Relaxed structures: monolayer PtTe2 on Cu3Au(111)

The learned potential PET-MAD placed the sheet on the contact. DFT then relaxed the sheet and the contact's outer planes.

The sheet on a slab of the contact (Au20Cu60Pt7Te14), relaxed in r2SCAN+rVV10:
101
Lattice="-1.9793 10.2847 0 -7.9172 -6.8565 0 0 0 28.2073" pbc="T T F"
Au -6.927 -4 7.06
Cu -4.948 -2.285 7.149
Cu -7.422 -1.428 7.149
Au -2.969 -0.571 7.06
Cu -5.443 0.286 7.149
Au -7.917 1.143 7.06
Cu -0.99 1.143 7.149
Cu -3.464 2 7.149
Cu -5.938 2.857 7.149
Cu -8.412 3.714 7.149
Cu -1.485 3.714 7.149
Au -3.959 4.571 7.06
Cu -6.433 5.428 7.149
Cu -1.979 6.285 7.149
Cu -4.453 7.142 7.149
Cu -2.474 8.856 7.149
Cu -5.938 -5.142 9.261
Au -3.959 -3.428 9.305
Cu -6.433 -2.571 9.261
Cu -1.979 -1.714 9.261
Cu -4.453 -0.857 9.261
Cu -6.927 0 9.261
Au 0 0 9.305
Cu -2.474 0.857 9.261
Au -4.948 1.714 9.305
Cu -7.422 2.571 9.261
Cu -0.495 2.571 9.261
Cu -2.969 3.428 9.261
Cu -5.443 4.285 9.261
Au -0.99 5.142 9.305
Cu -3.464 5.999 9.261
Cu -1.485 7.714 9.261
Cu -7.422 -5.428 11.429
Cu -5.443 -3.714 11.429
Cu -7.917 -2.857 11.429
Cu -3.464 -2 11.429
Au -5.938 -1.143 11.417
Cu -8.412 -0.286 11.429
Cu -1.484 -0.286 11.429
Cu -3.959 0.571 11.429
Cu -6.433 1.428 11.429
Cu -8.907 2.286 11.429
Au -1.979 2.286 11.417
Cu -4.453 3.143 11.429
Au -6.928 4 11.417
Cu -2.474 4.857 11.429
Cu -4.948 5.714 11.429
Au -2.969 7.428 11.417
Au -6.927 -4 13.573
Cu -4.948 -2.285 13.57
Cu -7.422 -1.428 13.57
Au -2.969 -0.571 13.573
Cu -5.443 0.286 13.57
Au -7.917 1.143 13.573
Cu -0.99 1.143 13.57
Cu -3.464 2 13.57
Cu -5.938 2.857 13.57
Cu -8.412 3.714 13.57
Cu -1.485 3.714 13.57
Au -3.959 4.571 13.573
Cu -6.433 5.428 13.57
Cu -1.979 6.285 13.57
Cu -4.453 7.142 13.57
Cu -2.474 8.856 13.57
Au -3.976 -3.434 15.734
Cu -6.435 -2.555 15.73
Cu -4.489 -0.848 15.711
Cu -6.897 -0.037 15.688
Cu -2.453 0.885 15.699
Au -4.946 1.732 15.733
Cu -7.419 2.609 15.721
Cu -0.544 2.565 15.682
Au -9.886 3.423 15.734
Cu -2.955 3.42 15.733
Cu -5.477 4.274 15.72
Cu -7.883 5.115 15.715
Au -0.991 5.144 15.728
Cu -3.442 6.058 15.686
Cu -1.497 7.707 15.736
Cu -3.952 8.545 15.723
Te -6.781 4.024 18.148
Te -4.782 7.484 18.25
Te -6.758 -2.811 18.28
Te -8.775 0.603 18.26
Te -4.777 0.588 18.281
Te -0.844 0.598 18.307
Te -2.809 4 18.266
Pt -4.789 5.172 19.64
Pt -6.765 -5.108 19.666
Pt -8.753 -1.685 19.679
Pt -4.79 -1.698 19.713
Pt -6.774 1.741 19.653
Pt -2.824 1.748 19.727
Pt -2.801 8.607 19.725
Te -4.778 -4.005 21.083
Te -6.783 -0.532 21.099
Te -2.816 -0.548 21.136
Te -8.71 2.903 21.092
Te -4.829 2.914 21.081
Te -0.818 2.895 21.111
Te -2.822 6.299 21.096

The sheet on a slab of the contact (Au24Cu72Pt7Te14), relaxed in r2SCAN+rVV10:
117
Lattice="-1.9793 10.2847 0 -7.9172 -6.8565 0 0 0 30.374" pbc="T T F"
Au -5.938 -1.143 7.074
Au -1.979 2.286 7.074
Au -6.928 4 7.074
Au -2.969 7.428 7.074
Cu -7.422 -5.428 7.164
Cu -5.443 -3.714 7.164
Cu -7.917 -2.857 7.164
Cu -3.464 -2 7.164
Cu -8.412 -0.286 7.164
Cu -1.484 -0.286 7.164
Cu -3.959 0.571 7.164
Cu -6.433 1.428 7.164
Cu -8.907 2.286 7.164
Cu -4.453 3.143 7.164
Cu -2.474 4.857 7.164
Cu -4.948 5.714 7.164
Au -6.927 -4 9.312
Cu -4.948 -2.285 9.272
Cu -7.422 -1.428 9.272
Au -2.969 -0.571 9.312
Cu -5.443 0.286 9.272
Au -7.917 1.143 9.312
Cu -0.99 1.143 9.272
Cu -3.464 2 9.272
Cu -5.938 2.857 9.272
Cu -8.412 3.714 9.272
Cu -1.485 3.714 9.272
Au -3.959 4.571 9.312
Cu -6.433 5.428 9.272
Cu -1.979 6.285 9.272
Cu -4.453 7.142 9.272
Cu -2.474 8.856 9.272
Cu -5.938 -5.142 11.436
Au -3.959 -3.428 11.43
Cu -6.433 -2.571 11.436
Cu -1.979 -1.714 11.436
Cu -4.453 -0.857 11.436
Cu -6.927 0 11.436
Au 0 0 11.43
Cu -2.474 0.857 11.436
Au -4.948 1.714 11.43
Cu -7.422 2.571 11.436
Cu -0.495 2.571 11.436
Cu -2.969 3.428 11.436
Cu -5.443 4.285 11.436
Au -0.99 5.142 11.43
Cu -3.464 5.999 11.436
Cu -1.485 7.714 11.436
Cu -7.422 -5.428 13.583
Cu -5.443 -3.714 13.583
Cu -7.917 -2.857 13.583
Cu -3.464 -2 13.583
Au -5.938 -1.143 13.583
Cu -8.412 -0.286 13.583
Cu -1.484 -0.286 13.583
Cu -3.959 0.571 13.583
Cu -6.433 1.428 13.583
Cu -8.907 2.286 13.583
Au -1.979 2.286 13.583
Cu -4.453 3.143 13.583
Au -6.928 4 13.583
Cu -2.474 4.857 13.583
Cu -4.948 5.714 13.583
Au -2.969 7.428 13.583
Au -6.927 -4 15.732
Cu -4.948 -2.285 15.729
Cu -7.422 -1.428 15.729
Au -2.969 -0.571 15.732
Cu -5.443 0.286 15.729
Au -7.917 1.143 15.732
Cu -0.99 1.143 15.729
Cu -3.464 2 15.729
Cu -5.938 2.857 15.729
Cu -8.412 3.714 15.729
Cu -1.485 3.714 15.729
Au -3.959 4.571 15.732
Cu -6.433 5.428 15.729
Cu -1.979 6.285 15.729
Cu -4.453 7.142 15.729
Cu -2.474 8.856 15.729
Cu -6.895 -0.04 17.842
Cu -0.549 2.566 17.834
Cu -3.437 6.065 17.837
Au -3.976 -3.433 17.884
Cu -6.431 -2.552 17.886
Cu -4.487 -0.843 17.87
Cu -2.453 0.881 17.856
Au -4.942 1.735 17.883
Cu -7.419 2.607 17.88
Au -9.885 3.423 17.883
Cu -2.955 3.421 17.887
Cu -5.474 4.273 17.876
Cu -7.881 5.116 17.873
Au -0.991 5.144 17.881
Cu -1.494 7.71 17.89
Cu -3.954 8.546 17.88
Te -6.773 4.022 20.292
Te -6.75 -2.814 20.425
Te -8.762 0.6 20.401
Te -4.763 0.588 20.425
Te -2.802 3.999 20.409
Te -4.776 7.484 20.393
Te -0.836 0.591 20.453
Pt -6.759 -5.11 21.811
Pt -8.745 -1.687 21.821
Pt -6.763 1.739 21.796
Pt -4.781 5.171 21.783
Pt -4.783 -1.698 21.857
Pt -2.811 1.748 21.872
Pt -2.791 8.601 21.867
Te -4.772 -4.006 23.225
Te -6.775 -0.53 23.241
Te -8.699 2.897 23.234
Te -4.817 2.915 23.222
Te -2.816 6.294 23.237
Te -2.806 -0.551 23.277
Te -0.805 2.893 23.254
